Relaxed structures from a DFT study of these cases:
- a regular As-As bond with added F near the interface of Al2O3 on As-terminated In0.5Ga0.5As(001)
- a regular As-As bond near the interface of Al2O3 on As-terminated In0.5Ga0.5As(001)

They can include metastable forms and reference structures, such as a clean host or a free molecule. Learned potentials proposed many of the starting structures, and made any amorphous part.

A periodic cell (Al58As56FGa24H4In24O81, charge +1), relaxed in r2SCAN:
248
Lattice="11.849 0 0 0 11.7451 0 -0.5169 -0.4714 31.2563" pbc="T T T"
As 0.911 0.705 0.229
As 4.147 4.734 0.216
As 7.981 2.099 0.263
As 8.128 7.729 0.274
As 10.634 4.833 0.415
H 5.246 5.763 0.431
As 0.657 6.494 0.497
As 3.488 9.377 0.653
As 9.601 9.698 0.653
In 5.831 8.746 1.527
In 11.799 2.744 1.554
In 5.723 2.948 1.649
Ga 2.635 11.485 1.637
Ga 8.523 0.016 1.732
Ga 2.603 5.714 1.89
Ga 9.002 5.932 1.88
In 11.692 8.606 1.876
As 4.105 1.325 2.992
As 10.071 1.4 3.104
As 7.367 4.424 3.1
As 4.15 7.231 3.139
As 7.252 10.19 3.211
As 1.404 4.114 3.286
As 1.371 10.139 3.303
As 10.132 7.295 3.515
In 5.635 -0.068 4.618
Ga 8.67 2.843 4.562
Ga 2.841 2.73 4.654
In 5.707 5.749 4.652
Ga 2.785 8.654 4.666
In 11.565 11.634 4.655
In 11.71 5.644 4.761
Ga 8.645 8.761 4.755
As 7.298 1.378 6.049
As 1.41 1.304 6.097
As 4.155 4.235 6.117
As 9.999 4.242 6.137
As 1.433 7.199 6.145
As 7.271 7.235 6.137
As 4.094 10.18 6.116
As 10.02 10.197 6.186
Ga 8.639 -0.073 7.565
In 5.751 2.801 7.608
In 11.66 2.782 7.556
Ga 2.782 5.719 7.561
Ga 8.652 5.752 7.587
In 5.69 8.722 7.586
In 11.641 8.668 7.59
Ga 2.731 11.606 7.609
As 10.032 1.344 9.015
As 1.383 4.293 9.003
As 4.117 7.2 9.008
As 7.284 10.204 9.024
As 4.112 1.349 9.056
As 7.303 4.296 9.082
As 10.009 7.224 9.056
As 1.371 10.143 9.075
In 5.719 -0.107 10.545
In 11.599 -0.123 10.518
Ga 8.706 2.802 10.489
Ga 2.75 2.859 10.48
In 11.602 5.705 10.49
In 5.68 5.776 10.531
Ga 2.755 8.63 10.48
Ga 8.62 8.724 10.491
As 1.333 1.436 11.897
As 1.369 7.167 11.925
As 4.142 10.082 11.924
As 7.339 1.382 11.986
As 10.046 4.216 11.985
As 4.086 4.311 12.002
As 7.272 7.252 11.977
As 9.951 10.196 11.976
Ga 2.741 -0.101 13.188
Ga 8.628 5.707 13.349
In 11.563 8.621 13.305
In 5.788 2.904 13.439
Ga 8.672 -0.046 13.526
In -0.208 2.804 13.543
Ga 2.667 5.73 13.48
In 5.72 8.689 13.545
As 1.218 10.317 14.534
As 4.151 1.287 14.615
As 10.037 7.081 14.76
As 3.964 7.262 14.927
As 7.303 4.412 14.976
As 7.341 10.191 15.003
As 10.058 1.387 15.099
As 1.364 4.254 15.067
Ga 2.621 9.036 16.027
Ga 2.876 2.601 16.217
In 5.564 -0.111 16.331
Ga 8.896 8.614 16.291
In -0.227 11.439 16.427
Ga 8.652 2.958 16.486
In 5.531 5.769 16.482
In 11.527 5.756 16.479
As 0.735 7.993 17.375
As 7.002 7.663 17.477
As 1.977 0.646 17.627
As 4.554 3.6 17.635
H 8.375 0.341 17.709
As 3.598 10.537 17.674
As 7.275 1.388 17.774
As 10.65 9.458 17.879
As 10.009 4.48 18.232
H 1.219 7.804 18.797
Al 3.069 3.943 19.422
O 9.579 -0.265 19.745
O 1.45 4.637 19.743
O 6.883 5.837 19.802
O 0.028 1.918 19.875
Al -0.117 3.715 19.857
Al 6.942 7.826 19.933
Al 1.62 1.016 20.032
Al 8.639 5.694 19.955
O 6.918 9.602 20.085
Al 7.439 1.696 20.24
F 4.273 9.277 20.16
O 4.471 0.277 20.319
O 2.806 2.415 20.426
O 8.788 7.46 20.408
Al 10.41 1.029 20.475
O 9.127 2.312 20.509
Al 8.277 10.661 20.515
O 3.865 5.128 20.562
Al 5.472 10.646 20.646
O 6.045 2.729 20.743
Al 4.47 1.86 20.852
Al 5.516 5.716 20.913
O 7.08 0.131 20.968
Al 2.166 5.812 21.048
O 1.158 -0.147 21.219
O 5.608 7.45 21.196
O 2.658 7.474 21.406
O 11.19 3.813 21.581
O 8.782 4.946 21.588
O 0.401 6.37 21.584
Al 9.855 8.231 21.663
Al 4.189 8.42 21.839
O -0.294 8.882 21.825
O 9.111 9.85 21.871
Al 9.351 3.3 22.006
O 4.896 10.074 22.241
O 10.541 0.753 22.256
Al 0.669 10.396 22.34
O 6.279 5.075 22.419
Al 1.12 7.847 22.357
O 4.35 2.639 22.529
Al 6.167 3.287 22.49
O 1.991 4.742 22.515
Al 0.185 4.985 22.622
O 7.806 2.541 22.65
Al 7.947 5.879 22.909
Al 2.736 3.255 22.967
O 9.299 7.153 22.996
O 1.961 9.413 22.999
Al 9.738 10.802 23.219
Al 11.428 1.837 23.352
O 1.276 2.388 23.393
O 10.121 3.002 23.674
O 4.122 7.759 23.66
Al 4.885 11.008 23.7
O 5.94 0.794 23.798
O 11.426 10.723 23.798
Al 7.541 1.468 24.029
O 8.542 0.019 24.057
O 1.254 7.316 24.066
O 3.592 0.528 24.208
O 7.099 7.024 24.241
O 6.102 3.189 24.335
O -0.381 5.17 24.322
O 8.338 4.847 24.381
Al 4.68 1.946 24.514
Al 2.644 8.582 24.516
O 9.088 9.423 24.544
O 6.212 10.07 24.508
Al 8.809 7.7 24.63
O 3.254 3.305 24.716
Al 5.387 7.22 24.746
Al 9.976 4.297 24.903
O 3.811 9.97 24.918
O -0.078 1.377 25.053
Al 6.685 4.682 25.097
Al 7.802 10.466 25.072
Al 1.496 2.332 25.304
O 5.11 5.516 25.282
Al 0.819 6.139 25.304
Al -0.142 -0.331 25.398
Al 3.051 -0.314 25.725
O 7.947 1.679 25.817
Al 3.635 4.64 25.866
O 1.364 10.734 25.937
O 2.453 5.87 25.952
O 9.57 6.965 25.979
Al 5.37 9.85 26.074
O 4.98 1.975 26.324
O 0.962 3.618 26.316
O 5.367 8.084 26.323
O 2.249 8.416 26.292
O 2.475 1.274 26.358
O 10.317 -0.012 26.506
O 9.89 3.462 26.455
Al 9.593 1.658 26.591
O 6.84 4.121 26.748
O 7.186 10.254 26.703
Al 6.608 2.354 26.767
O 0.305 6.711 26.913
O 4.455 11.116 26.946
Al 10.594 7.545 27.257
O 11.169 9.237 27.283
Al 1.161 9.528 27.322
O 3.533 3.852 27.492
Al 2.169 6.973 27.461
Al 3.537 2.031 27.583
Al 1.125 3.633 28.037
Al 5.244 7.602 28.045
Al 10.662 10.808 28.025
O 3.864 6.513 28.236
Al 9.725 3.703 28.297
O 9.431 1.921 28.369
O 6.95 2.033 28.436
Al 6.787 4.846 28.351
O 6.631 6.581 28.443
O 8.46 8.46 28.443
Al 7.739 10.013 28.36
O 0.51 11.11 28.391
O 1.894 2.122 28.687
O -0.475 4.091 28.733
O 1.704 5.291 28.724
O 1.815 8.436 28.651
Al 4.798 11.233 28.704
O 8.494 4.898 28.775
O 10.368 6.742 28.849
O 4.748 9.133 28.808
O 9.104 11.113 28.798
O 4.495 1.343 28.951
Al 3.643 4.895 28.995
Al 8.473 6.837 29.111
O 6.588 11.178 29.094
Al 8.059 0.823 29.22
O 5.461 4.104 29.239
O 3.025 11.03 29.248
Al -0.053 5.734 29.34
Al 1.587 0.438 29.373
Al 3.098 9.255 29.578
Al 5.724 2.366 29.707
H 9.511 9.418 30.482

A periodic cell (Al58As56FGa24H4In24O81, charge +1), relaxed in r2SCAN:
248
Lattice="11.849 0 0 0 11.7451 0 -0.5169 -0.4714 31.2563" pbc="T T T"
As 0.906 0.717 0.218
As 4.13 4.703 0.219
As 7.955 2.063 0.268
As 8.105 7.734 0.257
As 10.633 4.816 0.406
H 5.242 5.72 0.429
As 0.657 6.483 0.519
As 3.45 9.331 0.638
As 9.588 9.691 0.648
In 11.789 2.736 1.564
In 5.775 8.71 1.559
Ga 2.628 11.449 1.598
In 5.707 2.918 1.693
Ga 8.514 -0.011 1.762
Ga 2.61 5.7 1.918
Ga 8.988 5.923 1.855
In 11.674 8.596 1.891
As 4.083 1.285 3.003
As 10.075 1.371 3.117
As 7.373 4.402 3.107
As 4.171 7.18 3.188
As 7.237 10.156 3.214
As 1.402 4.093 3.299
As 1.378 10.12 3.3
As 10.117 7.267 3.511
Ga 8.673 2.818 4.569
In 5.633 11.651 4.631
Ga 2.834 2.702 4.669
In 5.702 5.7 4.685
Ga 2.788 8.629 4.669
In 11.573 11.601 4.667
In 11.701 5.625 4.768
Ga 8.636 8.73 4.762
As 1.408 1.274 6.12
As 7.3 1.35 6.065
As 4.098 10.147 6.135
As 4.154 4.184 6.152
As 10.003 4.214 6.152
As 1.433 7.173 6.153
As 7.275 7.204 6.155
As 10.02 10.161 6.194
Ga 8.643 -0.105 7.573
In 5.749 2.757 7.634
In 11.658 2.757 7.573
Ga 2.778 5.688 7.57
Ga 8.658 5.73 7.597
In 11.645 8.638 7.603
In 5.693 8.685 7.604
Ga 2.737 11.576 7.625
As 10.037 1.309 9.032
As 1.391 4.258 9.03
As 4.119 7.16 9.032
As 7.295 10.165 9.047
As 4.121 1.304 9.096
As 7.311 4.269 9.095
As 10.022 7.188 9.08
As 1.382 10.106 9.095
In 11.606 -0.156 10.522
Ga 2.755 2.824 10.504
Ga 8.709 2.779 10.49
In 5.682 5.733 10.548
In 11.616 5.676 10.514
Ga 2.763 8.595 10.5
Ga 8.635 8.691 10.509
In 5.724 -0.158 10.57
As 1.345 1.389 11.926
As 7.357 1.352 11.991
As 10.052 4.182 12.007
As 4.1 4.267 12.048
As 1.391 7.124 11.964
As 7.269 7.221 11.998
As 4.147 10.034 11.963
As 9.991 10.148 11.998
Ga 2.742 -0.147 13.218
Ga 8.629 5.677 13.348
In 11.601 8.594 13.339
Ga 8.699 -0.073 13.498
In 5.789 2.829 13.461
Ga 2.698 5.707 13.525
In -0.187 2.778 13.553
In 5.724 8.656 13.579
As 1.27 10.256 14.62
As 4.159 1.21 14.674
As 10.037 7.051 14.768
As 7.302 4.365 14.989
As 3.979 7.228 15.017
As 7.367 10.223 14.97
As 10.082 1.353 15.112
As 1.385 4.203 15.116
Ga 8.908 8.673 16.198
Ga 2.644 9.009 16.173
Ga 2.869 2.51 16.265
In 5.533 -0.209 16.406
Ga 8.647 2.901 16.464
In 5.496 5.641 16.482
In 11.525 5.725 16.47
In -0.223 11.402 16.454
F 5.752 8.916 17.145
As 0.702 7.948 17.433
As 6.982 7.636 17.472
H 8.389 0.305 17.742
As 1.963 0.588 17.718
As 4.559 3.495 17.708
As 7.282 1.344 17.794
As 10.611 9.418 17.874
As 3.594 10.489 17.892
As 9.971 4.508 18.253
H 1.114 7.731 18.876
Al 3.03 3.98 19.402
O 9.663 -0.216 19.719
O 1.426 4.688 19.741
O 6.91 5.906 19.846
O 0.033 1.984 19.909
Al -0.148 3.778 19.864
Al 6.966 7.865 19.927
Al 8.664 5.715 20.008
Al 1.6 1.069 20.072
O 6.926 9.666 20.08
Al 7.481 1.768 20.224
O 4.596 0.375 20.371
O 8.791 7.505 20.423
Al 10.433 1.086 20.487
O 9.154 2.361 20.529
O 2.784 2.467 20.458
O 3.844 5.182 20.53
Al 8.383 10.677 20.457
O 6.099 2.809 20.727
Al 5.715 10.885 20.737
Al 4.493 1.993 20.785
Al 5.491 5.773 20.877
O 7.216 0.177 21
Al 2.152 5.859 21.029
O 5.469 7.555 21.05
O 1.175 -0.092 21.278
O 2.662 7.534 21.4
O 11.182 3.868 21.598
O 8.772 4.978 21.635
O 0.404 6.411 21.592
Al 9.877 8.261 21.677
O -0.277 8.918 21.834
O 9.142 9.886 21.85
Al 9.357 3.336 22.037
Al 4.162 8.343 22.018
O 4.791 10.05 22.05
O 10.538 0.785 22.268
O 6.248 5.162 22.408
Al 1.11 7.876 22.379
Al 0.683 10.427 22.368
O 4.371 2.721 22.487
Al 6.176 3.36 22.474
O 2.012 4.81 22.51
Al 0.2 5.018 22.637
O 7.804 2.585 22.653
Al 2.746 3.305 22.929
Al 7.941 5.92 22.946
O 9.32 7.178 23
O 1.975 9.421 23.018
Al 9.747 10.873 23.198
Al 11.439 1.878 23.352
O 1.269 2.473 23.361
Al 4.811 11.002 23.613
O 5.901 0.785 23.72
O 10.121 3.028 23.693
O 4.132 7.732 23.717
O 11.423 10.744 23.801
O 8.497 0.05 24.005
Al 7.491 1.501 24.017
O 1.253 7.331 24.081
O 3.557 0.537 24.151
O 7.114 7.104 24.214
O 6.108 3.175 24.315
O -0.383 5.194 24.327
O 8.317 4.873 24.409
O 6.165 10.061 24.397
Al 4.663 1.949 24.484
O 9.082 9.466 24.511
Al 8.834 7.744 24.629
Al 2.606 8.589 24.568
O 3.265 3.327 24.689
Al 5.424 7.205 24.793
Al 9.974 4.323 24.927
O 3.793 9.981 24.86
O -0.022 1.387 25.02
Al 7.756 10.479 24.982
Al 6.694 4.623 25.142
Al 1.512 2.372 25.277
O 5.146 5.505 25.296
Al 0.825 6.134 25.323
Al -0.131 -0.304 25.399
Al 3.039 -0.296 25.699
O 7.906 1.669 25.815
Al 3.637 4.65 25.871
O 2.475 5.9 25.945
O 1.369 10.734 25.921
O 9.592 6.978 25.958
Al 5.358 9.864 26.015
O 2.478 1.297 26.321
O 4.967 1.965 26.291
O 0.975 3.666 26.287
O 5.358 8.106 26.324
O 2.261 8.437 26.324
O 10.321 0.034 26.485
O 9.869 3.463 26.465
Al 9.541 1.67 26.613
O 7.152 10.262 26.614
Al 6.579 2.315 26.807
O 6.828 4.08 26.782
O 0.306 6.732 26.907
O 4.439 11.113 26.898
Al 10.588 7.561 27.263
O 11.161 9.258 27.265
Al 1.155 9.553 27.343
O 3.536 3.859 27.486
Al 2.152 6.98 27.493
Al 3.517 2.038 27.578
Al 1.114 3.658 28.019
Al 10.649 10.829 28.004
Al 5.223 7.619 28.057
O 3.854 6.52 28.245
Al 9.709 3.703 28.33
Al 7.726 10.009 28.28
O 9.4 1.925 28.383
Al 6.772 4.847 28.373
O 6.608 6.583 28.427
O 8.449 8.452 28.361
O 0.495 11.135 28.363
O 6.924 2.013 28.467
O 1.878 2.136 28.652
O 11.366 4.101 28.716
O 1.692 5.308 28.713
O 1.786 8.446 28.664
O 9.077 11.109 28.745
Al 4.773 11.212 28.67
O 8.481 4.913 28.773
O 10.362 6.754 28.85
O 4.717 9.155 28.794
O 4.48 1.334 28.927
Al 3.638 4.897 29.01
O 6.571 11.155 29.031
Al 8.461 6.854 29.111
Al 8.024 0.794 29.241
O 5.446 4.098 29.247
O 2.994 11.038 29.2
Al 1.568 0.455 29.368
Al -0.075 5.732 29.378
Al 3.07 9.273 29.595
Al 5.689 2.354 29.739
H 9.504 9.428 30.48

A periodic cell (Al58As56FGa24H4In24O81, charge +2, net moment 1 μB), relaxed in r2SCAN:
248
Lattice="11.849 0 0 0 11.7451 0 -0.5169 -0.4714 31.2563" pbc="T T T"
As 0.907 0.729 0.236
As 7.975 2.064 0.237
As 4.147 4.688 0.199
As 10.636 4.818 0.33
As 0.651 6.491 0.3
As 8.143 7.741 0.253
H 5.232 5.733 0.413
As 9.611 9.706 0.63
As 4 9.949 0.699
In 11.78 2.782 1.542
In 5.738 2.954 1.649
Ga 8.537 0.011 1.733
In 5.972 8.624 1.705
Ga 2.533 5.701 1.778
Ga 9.046 5.916 1.835
In 11.709 8.542 1.786
Ga 2.585 11.664 1.759
As 4.129 1.394 3.066
As 10.076 1.411 3.087
As 7.39 4.436 3.066
As 4.082 7.224 3.068
As 1.371 10.099 3.235
As 1.394 4.147 3.265
As 7.314 10.216 3.268
As 10.149 7.304 3.474
In 5.643 -0.066 4.649
Ga 8.678 2.855 4.551
In 5.701 5.77 4.59
Ga 2.785 8.674 4.648
In 11.583 11.63 4.611
Ga 2.837 2.802 4.675
In 11.701 5.662 4.752
Ga 8.697 8.77 4.771
As 7.31 1.396 6.05
As 1.41 1.315 6.065
As 10.001 4.249 6.126
As 4.167 4.287 6.115
As 1.437 7.213 6.127
As 7.27 7.248 6.097
As 4.09 10.175 6.114
As 10.062 10.211 6.186
In 11.652 2.778 7.54
Ga 8.652 -0.065 7.555
In 5.745 2.82 7.594
Ga 2.779 5.746 7.56
Ga 8.637 5.763 7.556
In 5.692 8.71 7.577
In 11.658 8.676 7.596
Ga 2.723 11.622 7.59
As 4.108 1.357 9.039
As 10.033 1.351 9.017
As 1.379 4.294 8.986
As 4.112 7.208 9.02
As 9.999 7.226 9.032
As 7.289 10.202 9.005
As 7.3 4.315 9.067
As 1.377 10.159 9.074
In 5.711 -0.11 10.513
In 11.588 -0.124 10.512
Ga 8.695 2.825 10.466
Ga 2.74 2.859 10.464
In 11.585 5.704 10.463
In 5.67 5.768 10.531
Ga 2.744 8.643 10.477
Ga 8.613 8.72 10.476
As 1.334 1.43 11.897
As 7.325 1.393 11.946
As 1.343 7.17 11.909
As 4.143 10.082 11.918
As 10.031 4.231 11.978
As 4.071 4.299 12.012
As 7.254 7.254 11.977
As 9.952 10.183 11.969
Ga 2.734 -0.118 13.175
Ga 8.601 5.706 13.345
In 11.529 8.595 13.311
In 5.775 2.876 13.43
Ga 8.653 -0.031 13.466
In -0.215 2.814 13.517
Ga 2.636 5.737 13.457
In 5.687 8.684 13.54
As 1.211 10.299 14.535
As 4.116 1.272 14.645
As 9.984 7.082 14.787
As 3.945 7.231 14.944
As 7.347 10.207 14.948
As 7.284 4.382 14.972
As 10.027 1.4 15.051
As 1.333 4.275 15.067
Ga 2.479 8.896 16.039
Ga 2.844 2.64 16.221
In 5.677 -0.03 16.32
Ga 8.857 8.679 16.269
In 11.536 11.422 16.364
Ga 8.675 2.966 16.484
In 5.494 5.697 16.454
In 11.438 5.707 16.488
As 6.862 7.713 17.412
As 0.626 7.953 17.416
As 3.501 10.672 17.441
As 1.851 0.705 17.61
H 8.432 0.331 17.722
As 4.534 3.564 17.679
As 7.339 1.379 17.808
As 10.595 9.491 17.877
As 9.923 4.457 18.245
H 1.134 7.811 18.834
Al 3.03 3.957 19.439
F 4.83 9.373 19.541
O 9.623 -0.281 19.764
O 1.399 4.636 19.779
Al 6.214 8.07 19.758
O 0.03 1.917 19.929
Al -0.177 3.718 19.871
Al 8.639 5.89 19.973
O 6.853 6.234 19.969
Al 1.613 1.018 20.055
O 9.448 7.374 20.243
O 4.564 0.274 20.267
Al 7.464 1.664 20.278
O 7.059 9.498 20.29
O 2.804 2.401 20.419
Al 10.42 1.015 20.514
O 9.143 2.285 20.54
O 3.815 5.13 20.588
Al 8.395 10.575 20.575
Al 5.607 10.681 20.644
O 6.065 2.715 20.731
Al 4.483 1.859 20.802
O 7.148 0.07 20.98
Al 5.429 5.812 20.988
Al 2.093 5.796 21.085
O 5.187 7.532 21.194
O 1.271 -0.172 21.255
O 8.675 4.944 21.546
O 2.544 7.465 21.455
O 11.144 3.828 21.6
Al 10.023 8.165 21.641
O 0.344 6.345 21.722
O -0.179 8.9 21.89
O 9.262 9.796 21.898
Al 9.322 3.336 21.996
Al 3.931 8.407 22.135
O 4.72 10.053 22.118
O 10.586 0.704 22.284
O 6.214 5.103 22.435
Al 0.785 10.373 22.38
O 4.345 2.612 22.503
Al 6.151 3.298 22.467
Al 1.077 7.792 22.492
O 7.787 2.534 22.637
O 1.977 4.73 22.552
Al 0.163 4.926 22.702
Al 2.735 3.233 22.948
Al 7.925 5.885 22.9
O 9.288 7.133 22.968
O 2.091 9.342 23.039
Al 9.83 10.775 23.232
Al 11.417 1.828 23.372
O 1.26 2.391 23.38
Al 4.836 10.968 23.639
O 10.102 2.995 23.675
O 5.93 0.739 23.763
O 4.044 7.684 23.812
O -0.329 10.701 23.831
O 8.545 -0.024 23.989
Al 7.539 1.424 23.988
O 3.575 0.487 24.193
O 7.095 7.037 24.24
O 1.149 7.379 24.244
O 6.078 3.157 24.309
O 8.306 4.834 24.373
O -0.394 5.14 24.403
O 6.179 9.998 24.411
Al 4.679 1.907 24.488
Al 8.843 7.682 24.6
O 9.125 9.405 24.555
O 3.25 3.28 24.703
Al 2.596 8.554 24.677
Al 5.402 7.185 24.805
Al 9.936 4.279 24.922
O 3.807 9.937 24.935
Al 7.78 10.42 24.964
O -0.053 1.369 25.063
Al 6.66 4.628 25.093
Al 1.516 2.327 25.296
O 5.1 5.486 25.309
Al -0.088 -0.338 25.426
Al 0.729 6.13 25.459
Al 3.065 -0.337 25.743
O 7.954 1.639 25.779
Al 3.592 4.627 25.863
O 9.655 6.948 25.927
O 2.412 5.872 26.004
Al 5.384 9.837 26.032
O 1.395 10.68 25.983
O 4.992 1.908 26.294
O 1.002 3.609 26.325
O 2.482 1.252 26.352
O 5.383 8.079 26.353
O 2.26 8.388 26.443
O 10.354 -0.013 26.508
O 9.867 3.436 26.465
Al 9.589 1.639 26.589
O 7.184 10.246 26.61
Al 6.616 2.296 26.746
O 6.835 4.067 26.736
O 4.473 11.075 26.945
O 0.253 6.65 27.164
Al 10.378 7.656 27.349
O 11.183 9.243 27.336
Al 1.167 9.514 27.431
O 3.585 3.813 27.47
Al 3.567 1.998 27.566
Al 2.208 6.926 27.567
Al 10.691 10.834 28.034
Al 1.145 3.594 28.05
Al 5.249 7.585 28.067
O 8.557 8.394 28.227
Al 7.783 9.969 28.249
Al 9.728 3.67 28.326
Al 6.786 4.811 28.33
O 3.9 6.478 28.276
O 9.446 1.879 28.375
O 6.96 1.967 28.41
O 6.644 6.561 28.435
O 0.533 11.107 28.426
O 1.926 2.1 28.69
O -0.462 4.112 28.668
O 1.779 5.237 28.702
Al 4.82 11.186 28.697
O 8.477 4.858 28.766
O 1.812 8.393 28.786
O 4.742 9.096 28.846
O 9.113 11.063 28.769
O 4.516 1.296 28.939
O 10.268 6.735 28.881
Al 3.676 4.832 28.992
Al -0.029 5.829 29.029
O 6.619 11.092 29.038
Al 8.437 6.805 29.105
Al 8.061 0.765 29.21
O 5.482 4.06 29.233
O 3.028 11.002 29.233
Al 1.615 0.437 29.4
Al 3.112 9.245 29.623
Al 5.749 2.32 29.694
H 9.478 9.445 30.449

A periodic cell (Al58As56FGa24H4In24O81, charge +3), relaxed in r2SCAN:
248
Lattice="11.849 0 0 0 11.7451 0 -0.5169 -0.4714 31.2563" pbc="T T T"
As 7.95 2.071 0.218
As 4.117 4.704 0.175
As 0.594 6.517 0.222
As 8.288 7.786 0.2
As 0.929 0.705 0.282
As 10.623 4.81 0.302
H 5.204 5.749 0.379
As 9.715 9.785 0.603
As 3.745 9.51 0.927
In 6.205 8.871 1.422
In -0.02 2.816 1.543
In 5.695 2.965 1.597
Ga 8.583 0.078 1.727
Ga 2.457 5.765 1.663
Ga 9.091 5.937 1.831
In 11.747 8.566 1.784
Ga 2.562 11.611 1.846
As 3.873 7.61 2.638
As 4.146 1.387 3.048
As 7.385 4.463 2.988
As 10.083 1.506 3.084
As 1.431 4.224 3.24
As 1.257 10.184 3.327
As 7.369 10.281 3.254
As 10.179 7.329 3.468
Ga 2.863 2.844 4.628
Ga 8.68 2.916 4.57
Ga 2.73 8.759 4.63
In 5.678 -0.028 4.654
In 11.537 0.029 4.687
In 5.915 5.786 4.673
In 11.732 5.697 4.765
Ga 8.762 8.832 4.753
As 4.185 4.384 6.05
As 1.457 1.396 6.082
As 7.333 1.439 6.06
As 10.028 4.293 6.136
As 1.474 7.249 6.128
As 7.341 7.366 6.144
As 4.12 10.198 6.094
As 10.08 10.266 6.218
Ga 2.778 -0.081 7.585
Ga 8.672 -0.018 7.599
In 11.688 2.837 7.579
In 5.778 2.9 7.585
Ga 2.817 5.805 7.586
Ga 8.697 5.808 7.595
In 11.709 8.728 7.611
In 5.703 8.78 7.632
As 4.165 1.403 9.032
As 10.081 1.386 9.044
As 1.435 4.339 9.017
As 7.346 4.361 9.079
As 4.164 7.23 9.062
As 10.062 7.27 9.055
As 1.45 10.196 9.075
As 7.331 10.244 9.056
In 11.667 -0.093 10.52
Ga 2.798 2.879 10.49
Ga 8.743 2.867 10.495
In 11.642 5.749 10.512
Ga 2.792 8.673 10.521
Ga 8.679 8.752 10.525
In 5.76 -0.052 10.562
In 5.731 5.793 10.587
As 1.403 1.442 11.933
As 7.39 1.446 11.987
As 4.135 4.295 12.046
As 10.096 4.252 12.014
As 1.393 7.204 11.967
As 7.322 7.282 12.019
As 4.212 10.098 11.955
As 10.067 10.205 11.988
Ga 2.795 -0.117 13.215
Ga 8.677 5.734 13.394
In 11.599 8.627 13.415
Ga 8.754 -0.006 13.457
In 5.826 2.89 13.514
Ga 2.709 5.744 13.489
In -0.146 2.822 13.561
In 5.755 8.701 13.616
As 4.19 1.218 14.723
As 1.348 10.29 14.663
As 10.028 7.108 14.872
As 7.534 10.203 14.907
As 7.344 4.426 15.028
As 4.057 7.148 14.987
As 10.137 1.384 15.112
As 1.428 4.242 15.112
Ga 2.601 8.78 16.101
In 5.917 -0.055 16.278
Ga 2.942 2.594 16.305
Ga 8.8 8.584 16.444
Ga 8.748 2.989 16.467
In 11.541 5.707 16.491
In -0.213 11.391 16.483
In 5.683 5.785 16.655
As 6.617 8.073 17.448
As 0.72 7.932 17.488
As 3.756 10.607 17.46
H 8.511 0.432 17.789
As 1.998 0.621 17.761
As 7.395 1.459 17.821
As 4.583 3.567 17.764
As 10.666 9.442 17.969
As 10.004 4.481 18.265
H 1.251 7.753 18.893
F 4.335 9.887 19.249
Al 3.003 3.983 19.445
O 9.539 -0.285 19.761
O 1.385 4.66 19.771
O 6.84 5.887 19.828
Al 6.875 7.845 19.848
O 0.035 1.888 19.926
Al -0.155 3.694 19.893
Al 8.597 5.711 19.965
Al 1.644 1.02 20.165
O 6.856 9.607 20.17
Al 7.443 1.746 20.292
O 4.404 0.39 20.351
O 8.755 7.474 20.377
Al 10.399 0.995 20.482
O 9.149 2.3 20.525
Al 8.228 10.658 20.537
Al 5.443 10.752 20.545
O 2.734 2.5 20.579
O 3.797 5.156 20.589
O 6.058 2.818 20.719
Al 4.471 1.991 20.796
O 7.014 0.156 20.924
Al 5.45 5.752 20.897
Al 2.095 5.823 21.083
O 5.403 7.511 21.083
O 1.185 -0.17 21.316
O 2.575 7.497 21.453
O 11.163 3.798 21.621
O 8.73 4.928 21.588
Al 9.808 8.229 21.644
O 0.343 6.346 21.665
O -0.336 8.868 21.856
O 9.074 9.846 21.876
Al 9.335 3.299 22.014
Al 4.095 8.292 22.034
O 4.657 10.014 22.032
O 10.527 0.69 22.262
O 6.223 5.123 22.427
Al 0.643 10.36 22.39
O 4.376 2.654 22.522
Al 6.152 3.327 22.477
Al 1.022 7.813 22.456
O 7.765 2.512 22.601
O 1.981 4.761 22.553
Al 0.174 4.94 22.69
Al 2.711 3.222 22.855
Al 7.912 5.867 22.917
O 9.251 7.137 22.97
O 1.899 9.351 23.088
Al 9.73 10.813 23.198
Al 11.41 1.81 23.332
O 1.237 2.405 23.33
Al 4.77 10.94 23.576
O 5.88 0.71 23.742
O 10.075 2.947 23.682
O 4.064 7.679 23.75
O 11.391 10.673 23.828
O 8.461 -0.015 23.981
Al 7.469 1.443 23.99
O 3.522 0.464 24.154
O 1.142 7.294 24.189
O 6.106 3.117 24.322
O 7.078 7.01 24.271
O 8.296 4.811 24.381
O 11.432 5.109 24.385
O 6.102 9.963 24.372
Al 4.635 1.882 24.451
O 9.041 9.405 24.536
Al 8.806 7.683 24.608
Al 2.546 8.528 24.611
O 3.22 3.245 24.666
Al 5.375 7.158 24.802
Al 9.927 4.239 24.913
O 3.749 9.917 24.891
Al 7.692 10.415 24.927
O -0.031 1.325 24.999
Al 6.653 4.611 25.105
Al 1.512 2.307 25.246
O 5.078 5.452 25.29
Al -0.132 -0.36 25.4
Al 0.717 6.087 25.433
Al 3.002 -0.367 25.705
O 7.922 1.62 25.783
Al 3.569 4.579 25.833
O 9.653 6.943 25.904
O 2.399 5.832 25.985
Al 5.304 9.814 26.001
O 1.341 10.655 25.973
O 2.45 1.222 26.324
O 4.96 1.845 26.265
O 0.978 3.565 26.306
O 5.327 8.06 26.354
O 2.223 8.353 26.393
O 10.363 0.006 26.527
O 9.843 3.41 26.463
Al 9.542 1.622 26.598
O 7.103 10.248 26.58
Al 6.572 2.266 26.73
O 6.796 4.038 26.746
O 4.353 10.98 26.983
O 0.247 6.619 27.146
Al 10.349 7.661 27.324
O 11.17 9.236 27.333
O 3.57 3.76 27.442
Al 1.157 9.478 27.408
Al 3.539 1.943 27.536
Al 2.201 6.898 27.523
Al 1.116 3.53 28.032
Al 10.701 10.831 28.039
Al 5.217 7.551 28.068
O 8.537 8.376 28.163
Al 7.757 9.952 28.198
Al 9.699 3.651 28.318
Al 6.751 4.779 28.34
O 3.876 6.433 28.252
O 6.911 1.909 28.391
O 9.4 1.866 28.385
O 6.618 6.534 28.44
O 0.558 11.057 28.457
O 1.907 2.038 28.689
O 11.362 4.077 28.651
O 1.759 5.175 28.678
O 9.089 11.043 28.734
Al 4.775 11.104 28.729
O 8.447 4.838 28.758
O 10.244 6.708 28.831
O 1.815 8.353 28.759
O 4.469 1.23 28.921
Al -0.044 5.805 28.946
O 4.716 9.018 28.931
Al 3.635 4.786 28.957
Al 8.423 6.786 29.043
O 6.587 11.034 29.04
Al 8.03 0.735 29.194
O 5.447 4.01 29.227
Al 1.636 0.38 29.447
O 3.055 10.907 29.457
Al 5.7 2.265 29.663
Al 3.088 9.123 29.709
H 9.602 9.509 30.426
